Relaxed surfaces of NaTa6Nb4S4 (P4/mmm)

Miller indices refer to the conventional cell with roughly a = 4.7 Å, c = 12.8 Å. A slab's termination, or an adsorbate's site, needn't be the most stable one. Unless it was free, the lattice is the bulk crystal's, which may come from another functional.

A (001) slab (2 Na, 8 Nb, 8 S and 12 Ta atoms), relaxed in r2SCAN:
30
Lattice="6.6336 0 0 0 6.6336 0 0 0 27.8101" pbc="T T F"
Na 0 0 7.742
S 1.646 1.646 9.552
S 4.988 1.646 9.552
S 1.646 4.988 9.552
S 4.988 4.988 9.552
Nb 3.317 0 10.576
Nb 0 3.317 10.576
Nb 3.317 3.317 10.553
Nb 0 0 10.676
Ta 1.667 1.667 12.286
Ta 4.966 1.667 12.286
Ta 1.667 4.966 12.286
Ta 4.966 4.966 12.286
Ta 0 0 13.913
Ta 3.317 0 13.905
Ta 0 3.317 13.905
Ta 3.317 3.317 13.897
Ta 1.649 1.649 15.524
Ta 4.984 1.649 15.524
Ta 1.649 4.984 15.524
Ta 4.984 4.984 15.524
Nb 3.317 3.317 17.134
Nb 3.317 0 17.234
Nb 0 3.317 17.234
Nb 0 0 17.257
S 1.671 1.671 18.258
S 4.963 1.671 18.258
S 1.671 4.963 18.258
S 4.963 4.963 18.258
Na 3.317 3.317 20.068

A (100) slab (3 Na, 12 Nb, 12 S and 18 Ta atoms), relaxed in r2SCAN with the first 15 atoms held:
45
Lattice="4.6907 0 0 0 12.9101 0 0 0 26.6267" pbc="T T F"
Ta 2.345 0 12.141
Ta 0 1.618 12.141
Nb 2.345 3.327 12.141
S 0 4.346 12.141
S 0 8.564 12.141
Nb 2.345 9.583 12.141
Ta 0 11.292 12.141
Ta 0 0 14.486
Ta 2.345 1.618 14.486
Nb 0 3.28 14.486
S 2.345 4.346 14.486
Na 0 6.455 14.486
S 2.345 8.564 14.486
Nb 0 9.63 14.486
Ta 2.345 11.292 14.486
S 0 3.98 7.133
S 0 8.93 7.133
Ta 0 1.513 7.521
Ta 0 11.397 7.521
Ta 2.345 0 7.622
Nb 2.345 3.154 7.616
Nb 2.345 9.756 7.616
Na 0 6.455 8.442
Ta 2.345 1.631 9.831
Nb 0 3.356 9.788
S 2.345 4.394 9.787
S 2.345 8.516 9.787
Nb 0 9.554 9.788
Ta 2.345 11.279 9.831
Ta 0 0 9.867
Ta 2.345 0 16.77
Ta 0 1.624 16.793
S 0 4.415 16.818
S 0 8.496 16.818
Ta 0 11.286 16.793
Nb 2.345 3.383 16.859
Nb 2.345 9.527 16.859
Ta 0 0 19.007
Nb 0 3.136 18.992
Na 0 6.455 18.979
Nb 0 9.774 18.992
Ta 2.345 1.518 19.118
Ta 2.345 11.393 19.118
S 2.345 4.029 19.443
S 2.345 8.881 19.443

A (101) slab (3 Na, 12 Nb, 12 S and 18 Ta atoms), relaxed in r2SCAN with the first 19 atoms held:
45
Lattice="4.6907 0 0 0 13.7358 0 0 0 28.8903" pbc="T T F"
S 0 5.646 11.859
Nb 2.345 6.604 12.207
Nb 0 13.615 12.259
S 2.345 0.881 12.623
Ta 0 8.211 12.791
Na 0 2.863 13.343
Ta 2.345 9.731 13.343
Ta 0 11.252 13.895
S 2.345 4.845 14.063
Nb 0 5.848 14.427
Nb 2.345 12.858 14.479
S 0 0.081 14.827
Ta 2.345 7.41 14.995
Ta 0 8.93 15.547
Ta 2.345 10.451 16.1
S 0 4.044 16.267
Nb 2.345 5.003 16.616
Nb 0 12.013 16.667
S 2.345 13.015 17.032
S 0 7.691 7.311
Nb 2.345 8.28 8.008
Ta 0 9.898 8.451
Ta 2.345 11.27 9.062
Na 0 4.138 9.415
Ta 0 12.729 9.482
S 2.345 6.356 9.638
S 0 1.456 10.021
Nb 0 7.388 9.972
Nb 2.345 0.496 10.15
Ta 2.345 8.988 10.6
Ta 0 10.5 11.19
Ta 2.345 12.03 11.706
Ta 0 6.628 17.18
Ta 2.345 8.158 17.699
Na 0 1.358 17.785
Ta 0 9.665 18.299
Nb 0 4.467 18.739
S 2.345 3.478 18.838
Nb 2.345 11.294 18.912
S 0 12.236 19.215
Ta 2.345 5.936 19.421
Ta 0 7.384 19.827
Ta 2.345 8.751 20.442
Nb 0 10.379 20.893
S 2.345 10.932 21.592

A (001) slab (1 Na, 4 Nb, 4 S and 6 Ta atoms), relaxed in r2SCAN with the first 6 atoms held:
15
Lattice="4.6907 0 0 0 4.6907 0 0 0 25.7015" pbc="T T F"
Nb 0 0 10.625
Nb 2.345 2.345 10.578
Ta 2.345 0 12.287
Ta 0 2.345 12.287
Ta 0 0 13.905
Ta 2.345 2.345 13.905
Na 0 0 7.53
S 2.345 0 9.525
S 0 2.345 9.525
Ta 2.345 0 15.522
Ta 0 2.345 15.522
Nb 0 0 17.243
Nb 2.345 2.345 17.238
S 2.345 0 18.22
S 0 2.345 18.22

A (201) slab (5 Na, 20 Nb, 20 S and 30 Ta atoms), relaxed in r2SCAN with the first 28 atoms held:
75
Lattice="4.6907 0 0 0 26.2428 0 0 0 26.061" pbc="T T F"
Nb 0 2.389 11.121
Nb 2.345 15.556 11.129
S 2.345 3.438 11.311
S 0 16.559 11.311
Na 0 5.513 11.688
S 2.345 7.587 12.065
S 0 20.709 12.065
Nb 2.345 21.712 12.247
Nb 0 8.637 12.256
Ta 2.345 10.272 12.553
Ta 0 23.393 12.553
Ta 0 11.864 12.842
Ta 2.345 24.985 12.842
Ta 0 0.334 13.131
Ta 2.345 13.456 13.131
Nb 2.345 2.016 13.437
Nb 0 15.091 13.428
S 0 3.019 13.619
S 2.345 16.14 13.619
Na 0 18.215 13.996
S 0 7.168 14.373
S 2.345 20.29 14.373
Nb 2.345 8.171 14.555
Nb 0 21.339 14.563
Ta 0 9.853 14.86
Ta 2.345 22.974 14.86
Ta 2.345 11.445 15.15
Ta 0 24.566 15.15
S 2.345 8.87 7.219
S 0 21.92 7.263
Nb 0 9.538 7.811
Nb 2.345 22.651 7.825
Ta 2.345 11.217 7.978
Ta 0 24.309 7.971
Ta 0 12.662 8.358
Ta 2.345 25.759 8.35
Ta 0 1.007 8.491
Ta 2.345 14.156 8.508
S 0 3.489 8.673
S 2.345 16.677 8.686
Nb 2.345 2.617 8.933
Nb 0 15.712 8.947
Na 0 18.921 9.274
S 0 7.992 9.783
S 2.345 21.051 9.762
Nb 2.345 8.962 9.913
Nb 0 22.107 9.935
Ta 0 10.671 10.25
Ta 2.345 23.782 10.26
Ta 2.345 12.258 10.592
Ta 0 25.371 10.593
Ta 2.345 0.728 10.83
Ta 0 13.856 10.843
Ta 0 13.05 15.425
Ta 2.345 26.151 15.442
Nb 0 1.581 15.74
Nb 2.345 14.771 15.779
S 2.345 2.627 15.925
S 0 15.8 15.901
Na 0 4.809 16.233
Nb 0 8.014 16.757
Nb 2.345 21.059 16.756
S 2.345 7.058 16.995
S 0 20.125 17.027
Ta 2.345 9.577 17.217
Ta 0 22.643 17.204
Ta 0 11.08 17.352
Ta 2.345 24.147 17.36
Ta 2.345 12.545 17.729
Nb 0 14.169 17.84
Ta 0 25.587 17.753
Nb 2.345 1.016 17.868
Na 0 17.549 18.072
S 0 1.743 18.416
S 2.345 14.994 18.42

A (201) slab (5 Na, 20 Nb, 20 S and 30 Ta atoms), relaxed in r2SCAN with the first 31 atoms held:
75
Lattice="4.6907 0 0 0 26.2428 0 0 0 27.9917" pbc="T T F"
Na 0 18.215 11.688
S 0 7.168 12.065
S 2.345 20.29 12.065
Nb 2.345 8.171 12.247
Nb 0 21.339 12.256
Ta 0 9.853 12.553
Ta 2.345 22.974 12.553
Ta 2.345 11.445 12.842
Ta 0 24.566 12.842
Ta 0 13.036 13.131
Ta 2.345 26.158 13.131
Nb 0 1.55 13.428
Nb 2.345 14.718 13.437
S 2.345 2.6 13.619
S 0 15.721 13.619
Na 0 4.674 13.996
S 2.345 6.749 14.373
S 0 19.87 14.373
Nb 0 7.798 14.563
Nb 2.345 20.874 14.555
Ta 2.345 9.434 14.86
Ta 0 22.555 14.86
Ta 0 11.025 15.15
Ta 2.345 24.147 15.15
Ta 2.345 12.617 15.439
Ta 0 25.739 15.439
Nb 2.345 1.177 15.744
Nb 0 14.252 15.736
S 0 2.18 15.927
S 2.345 15.302 15.927
Na 0 17.376 16.303
S 0 8.394 7.231
Nb 2.345 9.093 7.823
Ta 0 10.754 8.004
Ta 2.345 12.217 8.374
Ta 0 13.718 8.532
S 0 16.203 8.664
Nb 2.345 15.334 8.94
S 0 21.122 9.593
S 2.345 7.48 9.756
Na 0 5.272 9.889
Nb 0 8.555 9.906
Nb 2.345 21.864 10.111
Ta 2.345 10.236 10.268
Ta 0 23.535 10.261
Ta 0 11.829 10.597
Ta 2.345 24.981 10.644
Ta 0 0.237 10.803
Ta 2.345 13.435 10.841
S 0 2.76 10.996
Nb 0 15.107 11.118
Nb 2.345 1.833 11.242
S 2.345 16.156 11.311
S 0 6.237 16.64
Nb 0 20.679 16.744
Nb 2.345 7.252 16.877
S 2.345 19.725 16.976
Ta 0 8.982 17.127
Ta 2.345 22.253 17.19
Ta 0 23.748 17.343
Ta 2.345 10.587 17.391
Ta 0 12.176 17.733
Ta 2.345 25.204 17.73
Nb 0 0.59 17.862
Nb 2.345 13.889 18.062
S 0 14.859 18.218
S 2.345 1.405 18.415
Na 0 3.84 18.424
Nb 0 7.077 19.013
S 2.345 6.12 19.292
Ta 2.345 8.648 19.431
Ta 0 10.15 19.602
Ta 2.345 11.602 19.99
Nb 0 13.283 20.17
S 2.345 13.945 20.761

A (203) slab (6 Na, 24 Nb, 24 S and 36 Ta atoms), relaxed in r2SCAN with the first 54 atoms held:
90
Lattice="4.6907 0 0 0 29.4059 0 0 0 31.4161" pbc="T T F"
Nb 2.345 5.048 12.057
Nb 0 19.792 12.079
Ta 2.345 10.512 12.364
Ta 0 25.215 12.364
Na 0 1.179 12.619
Ta 0 6.548 12.874
Ta 2.345 21.251 12.874
Nb 0 11.971 13.159
Nb 2.345 26.715 13.181
S 2.345 3.03 13.628
Ta 2.345 7.969 13.649
S 0 17.733 13.628
Ta 0 22.672 13.649
S 2.345 12.908 13.669
S 0 27.611 13.669
Nb 0 3.967 14.138
Nb 2.345 18.628 14.116
Ta 0 9.389 14.423
Ta 2.345 24.092 14.423
Na 0 14.759 14.678
Ta 2.345 5.426 14.934
Ta 0 20.129 14.934
Nb 2.345 10.89 15.241
Nb 0 25.552 15.218
S 0 1.908 15.687
Ta 0 6.846 15.708
S 0 11.785 15.729
S 2.345 16.611 15.687
Ta 2.345 21.549 15.708
S 2.345 26.488 15.729
Nb 2.345 2.803 16.175
Nb 0 17.547 16.198
Ta 2.345 8.267 16.482
Ta 0 22.97 16.482
Na 0 28.34 16.738
Ta 0 4.304 16.993
Ta 2.345 19.007 16.993
Nb 0 9.726 17.278
Nb 2.345 24.471 17.3
S 2.345 0.785 17.747
S 0 15.488 17.747
Ta 2.345 5.724 17.767
S 2.345 10.663 17.788
Ta 0 20.427 17.767
S 0 25.366 17.788
Nb 2.345 16.384 18.235
Nb 0 1.722 18.257
Ta 0 7.145 18.542
Ta 2.345 21.848 18.542
Na 0 12.514 18.797
Ta 2.345 3.181 19.053
Ta 0 17.884 19.053
Nb 0 23.307 19.337
Nb 2.345 8.645 19.359
S 0 6.872 7.377
Na 0 4.157 7.737
Nb 2.345 7.379 8.18
Ta 0 8.902 8.839
S 2.345 5.202 9.454
S 0 20.528 9.498
Ta 2.345 10.161 9.64
Nb 0 6.177 10.018
Nb 2.345 21.016 10.233
Ta 0 11.539 10.268
Ta 2.345 7.669 10.835
Ta 0 22.591 10.876
Na 0 16.643 11.006
Nb 2.345 12.921 11.165
S 0 13.885 11.192
S 2.345 18.837 11.543
S 0 4.162 11.563
Ta 0 9.071 11.637
Ta 2.345 23.833 11.7
Ta 0 4.566 19.706
S 0 9.523 19.827
Ta 2.345 19.324 19.779
S 2.345 24.186 19.824
S 2.345 14.522 20.198
Nb 0 15.501 20.249
Ta 2.345 5.808 20.539
Ta 0 20.717 20.603
Nb 0 7.399 21.186
Ta 2.345 16.858 21.153
Nb 2.345 22.236 21.432
Ta 0 18.227 21.776
S 2.345 7.847 21.929
S 0 23.079 21.894
Ta 2.345 19.489 22.581
Nb 0 21.031 23.284
S 2.345 21.457 24.06

A (210) slab (5 Na, 20 Nb, 20 S and 30 Ta atoms), relaxed in r2SCAN with the first 30 atoms held:
75
Lattice="10.4887 0 0 0 12.9101 0 0 0 24.3398" pbc="T T F"
Ta 6.293 0 10.597
Ta 1.049 1.618 10.597
Nb 6.293 3.28 10.597
S 1.049 4.346 10.597
Na 6.293 6.455 10.597
S 1.049 8.564 10.597
Nb 6.293 9.63 10.597
Ta 1.049 11.292 10.597
Ta 9.44 0 11.645
Ta 4.195 1.618 11.645
Nb 9.44 3.327 11.645
S 4.195 4.346 11.645
S 4.195 8.564 11.645
Nb 9.44 9.583 11.645
Ta 4.195 11.292 11.645
Ta 2.098 0 12.694
Ta 7.342 1.618 12.694
Nb 2.098 3.28 12.694
S 7.342 4.346 12.694
Na 2.098 6.455 12.694
S 7.342 8.564 12.694
Nb 2.098 9.63 12.694
Ta 7.342 11.292 12.694
Ta 5.244 0 13.743
Ta 0 1.618 13.743
Nb 5.244 3.327 13.743
S 0 4.346 13.743
S 0 8.564 13.743
Nb 5.244 9.583 13.743
Ta 0 11.292 13.743
S 1.865 3.84 7.254
S 1.865 9.07 7.254
Ta 7.49 0 7.514
Ta 2.371 1.484 7.599
Nb 7.423 2.853 7.624
Nb 7.423 10.057 7.624
Ta 2.371 11.426 7.599
Na 1.474 6.455 8.255
Ta 5.216 1.473 8.418
S 5.295 4.061 8.393
S 5.295 8.85 8.393
Ta 5.216 11.437 8.418
Ta 0.05 0 8.454
Nb 10.41 3.034 8.578
Nb 10.41 9.877 8.578
Nb 3.149 3.306 9.474
S 8.4 4.24 9.514
S 8.4 8.67 9.514
Nb 3.149 9.604 9.474
Ta 8.379 1.53 9.611
Ta 8.379 11.38 9.611
Ta 3.172 0 9.68
Ta 8.363 0 14.656
Ta 3.163 1.529 14.728
Ta 3.163 11.381 14.728
S 3.122 4.267 14.824
S 3.122 8.643 14.824
Nb 8.387 3.304 14.86
Nb 8.387 9.606 14.86
Na 4.904 6.455 15.596
Nb 1.122 3.027 15.767
Nb 1.122 9.883 15.767
Ta 0.998 0 15.889
Ta 6.322 1.477 15.91
Ta 6.322 11.433 15.91
S 6.244 4.061 15.986
S 6.244 8.849 15.986
Na 9.869 6.455 16.057
Ta 9.163 1.482 16.74
Nb 4.102 2.837 16.726
Nb 4.102 10.073 16.726
Ta 9.163 11.428 16.74
Ta 4.063 0 16.814
S 9.662 3.84 17.083
S 9.662 9.07 17.083

A (111) slab (4 Na, 16 Nb, 16 S and 24 Ta atoms), relaxed in r2SCAN with the first 22 atoms held:
60
Lattice="6.6336 0 0 3.3168 13.3294 0 0 0 28.0531" pbc="T T F"
S 1.658 6.231 12.015
S 4.975 6.231 12.015
Nb 3.317 0.701 12.306
Nb 6.634 0.746 12.318
Ta 4.975 8.874 12.694
Ta 8.292 8.874 12.694
Na 3.317 3.776 13.097
Ta 4.975 12.008 13.499
Ta 8.292 12.008 13.499
Nb 6.634 6.806 13.875
Nb 3.317 6.851 13.887
S 1.658 1.321 14.178
S 4.975 1.321 14.178
Ta 3.317 10.028 14.703
Ta 6.634 10.028 14.703
S 1.658 5.406 15.228
S 4.975 5.406 15.228
Nb 3.317 13.205 15.519
Nb 6.634 13.25 15.531
Ta 4.975 8.048 15.906
Ta 8.292 8.048 15.906
Na 6.634 2.951 16.309
Nb 3.317 8.985 7.663
Nb 6.634 9.004 7.669
Ta 3.317 11.694 8.243
Ta 6.634 11.705 8.244
S 4.982 7.31 8.68
S 8.285 7.31 8.68
Nb 3.317 1.008 9.024
Nb 6.634 0.981 9.008
Ta 4.972 9.788 9.575
Ta 8.295 9.788 9.575
Ta 4.973 12.719 10.325
Ta 8.294 12.719 10.325
Na 6.634 4.282 10.559
Nb 3.317 7.619 10.637
Nb 6.634 7.659 10.643
S 1.667 2.009 10.734
S 4.966 2.009 10.734
Ta 3.317 10.827 11.592
Ta 6.634 10.825 11.594
Ta 4.962 11.197 16.727
Ta 8.306 11.197 16.727
Nb 3.317 5.959 17.112
Nb 6.634 5.985 17.18
S 1.679 0.505 17.408
S 4.955 0.505 17.408
Ta 3.317 9.119 17.792
Ta 6.634 9.311 17.858
S 1.687 4.862 18.641
S 4.947 4.862 18.641
Nb 3.317 12.406 18.809
Nb 6.634 12.378 18.762
Na 3.317 2.584 18.934
Ta 5.218 7.334 19.002
Ta 8.05 7.334 19.002
Ta 4.705 10.245 19.79
Ta 8.562 10.245 19.79
S 5.021 12.515 20.626
S 8.247 12.515 20.626

A (310) slab (7 Na, 28 Nb, 28 S and 42 Ta atoms), relaxed in r2SCAN with the first 38 atoms held:
105
Lattice="12.9101 0 0 0 14.8333 0 0 0 25.2833" pbc="T T F"
Ta 1.618 2.225 11.158
S 4.346 2.225 11.158
S 8.564 2.225 11.158
Ta 11.292 2.225 11.158
Ta 1.618 9.642 11.158
S 4.346 9.642 11.158
S 8.564 9.642 11.158
Ta 11.292 9.642 11.158
Ta 0 0 11.9
Nb 3.327 0 11.9
Nb 9.583 0 11.9
Ta 0 7.417 11.9
Nb 3.28 7.417 11.9
Na 6.455 7.417 11.9
Nb 9.63 7.417 11.9
Ta 1.618 5.192 12.642
S 4.346 5.192 12.642
S 8.564 5.192 12.642
Ta 11.292 5.192 12.642
Ta 1.618 12.608 12.642
S 4.346 12.608 12.642
S 8.564 12.608 12.642
Ta 11.292 12.608 12.642
Ta 0 2.967 13.383
Nb 3.28 2.967 13.383
Na 6.455 2.967 13.383
Nb 9.63 2.967 13.383
Ta 0 10.383 13.383
Nb 3.327 10.383 13.383
Nb 9.583 10.383 13.383
Ta 1.618 0.742 14.125
S 4.346 0.742 14.125
S 8.564 0.742 14.125
Ta 11.292 0.742 14.125
Ta 1.618 8.158 14.125
S 4.346 8.158 14.125
S 8.564 8.158 14.125
Ta 11.292 8.158 14.125
Ta 0 13.459 7.611
Nb 2.862 13.382 7.672
Nb 10.048 13.382 7.672
S 3.838 3.518 7.986
S 9.072 3.518 7.986
S 4.025 11.084 7.95
S 8.885 11.084 7.95
Ta 1.49 11.193 8.209
Ta 11.42 11.193 8.209
Ta 1.475 3.975 8.358
Ta 11.436 3.975 8.358
Na 6.455 12.26 8.739
Ta 0 1.557 8.898
Na 6.455 3.027 8.932
Nb 3.04 1.403 9.009
Nb 9.87 1.403 9.009
Ta 0 8.96 8.993
Nb 3.114 9.006 9.058
Nb 9.796 9.006 9.058
Ta 1.48 6.584 9.547
Ta 11.43 6.584 9.547
S 4.019 6.737 9.547
S 8.891 6.737 9.547
S 4.277 14.118 9.63
S 8.633 14.118 9.63
Ta 1.543 14.077 9.77
Ta 11.367 14.077 9.77
Nb 3.302 4.461 10.377
Nb 9.608 4.461 10.377
Nb 3.382 11.87 10.4
Nb 9.529 11.87 10.4
Ta 0 11.867 10.473
Ta 0 4.448 10.559
Ta 0 13.352 14.721
Ta 0 5.93 14.817
Nb 3.388 5.928 14.899
Nb 9.522 5.928 14.899
Nb 3.303 13.336 14.891
Nb 9.607 13.336 14.891
Na 6.455 9.864 15.184
Ta 1.538 3.72 15.522
Ta 11.372 3.72 15.522
S 4.301 3.674 15.636
S 8.609 3.674 15.636
Ta 1.48 11.219 15.719
Ta 11.43 11.219 15.719
S 4.025 11.07 15.77
S 8.885 11.07 15.77
Nb 3.09 8.791 16.231
Nb 9.82 8.791 16.231
Nb 3.043 1.564 16.275
Nb 9.867 1.564 16.275
Ta 0 8.841 16.284
Na 6.455 14.643 16.298
Ta 0 1.403 16.39
Na 6.455 5.426 16.773
Ta 1.475 13.826 16.923
Ta 11.435 13.826 16.923
Ta 1.487 6.599 17.084
Ta 11.423 6.599 17.084
S 4.033 6.718 17.33
S 8.877 6.718 17.33
S 3.838 14.278 17.29
S 9.072 14.278 17.29
Nb 2.87 4.421 17.611
Nb 10.04 4.421 17.611
Ta 0 4.347 17.679

A (212) slab (6 Na, 24 Nb, 24 S and 36 Ta atoms), relaxed in r2SCAN with the first 37 atoms held:
90
Lattice="10.4887 0 0 2.0977 13.5747 0 0 0 28.2442" pbc="T T F"
Ta 7.342 2.918 11.786
Nb 10.489 6.361 11.77
Nb 6.293 13.049 11.802
S 11.538 12.034 12.132
Ta 2.098 1.379 12.286
Ta 5.244 4.78 12.283
S 8.391 7.699 12.438
Ta 10.489 3.242 12.783
Nb 3.147 6.73 12.753
Na 6.293 10.029 12.783
Nb 9.44 13.328 12.814
S 4.195 12.359 13.129
Ta 5.244 1.703 13.283
Ta 8.391 5.104 13.281
S 11.538 8.024 13.435
Nb 10.489 0.122 13.797
Ta 3.147 3.566 13.781
Nb 6.293 7.009 13.765
S 7.342 12.683 14.127
Ta 8.391 2.027 14.281
Ta 1.049 5.429 14.278
S 4.195 8.348 14.433
Nb 9.44 7.378 14.748
Nb 3.147 0.402 14.809
Ta 6.293 3.89 14.778
Na 2.098 10.677 14.778
S 10.489 13.007 15.124
Ta 1.049 2.351 15.278
Ta 4.195 5.753 15.276
S 7.342 8.672 15.43
Nb 6.293 0.771 15.792
Ta 9.44 4.214 15.776
Nb 2.098 7.658 15.76
S 3.147 13.331 16.122
Ta 4.195 2.676 16.276
Ta 7.342 6.077 16.273
S 10.489 8.996 16.428
S 2.97 5.382 7.438
Nb 8.479 4.707 8.064
Ta 0.241 0.317 8.303
Ta 3.468 3.233 8.418
S 6.34 6.041 8.416
S 1.893 11.524 8.718
Ta 8.521 1.91 8.864
Nb 1.03 5.26 8.91
Ta 2.8 0.469 9.278
Ta 6.285 3.638 9.288
Na 3.696 9.363 9.334
S 9.49 6.622 9.436
Nb 4.211 5.645 9.686
Ta 1.045 2.416 9.802
S 5.253 11.648 9.943
Nb 10.544 12.727 9.894
Ta 6.213 0.828 10.212
Ta 9.405 4.099 10.368
S 2.112 7.056 10.41
Nb 7.359 6.097 10.75
Nb 3.141 12.692 10.753
Ta 4.189 2.542 10.879
S 8.396 11.952 10.931
Na 10.212 9.607 11.132
Ta 9.462 1.095 11.296
Ta 2.129 4.455 11.267
S 5.24 7.362 11.405
Ta 2.128 4.548 16.716
Na 8.367 11.184 16.712
Nb 9.437 1.046 16.833
Nb 5.263 8.027 16.868
S 4.199 0.034 17.149
Ta 7.377 3.055 17.241
Ta 10.519 6.328 17.192
S 3.091 9.161 17.611
Ta 5.26 4.787 17.732
Nb 8.464 8.046 17.746
Nb 2.112 1.385 17.847
S 7.298 0.598 18.193
Ta 10.489 3.405 18.171
Ta 3.198 6.663 18.324
Na 4.66 11.418 18.276
Nb 5.172 1.843 18.648
Nb 11.447 8.199 18.693
S 6.544 9.322 18.734
Ta 8.353 5.313 18.758
S 10.445 0.927 19.146
Ta 6.075 6.93 19.167
Ta 3.105 3.86 19.271
Nb 8.437 2.478 19.559
Ta 0.918 5.54 19.638
S 3.29 1.52 20.231
Nb 1.092 2.765 20.46
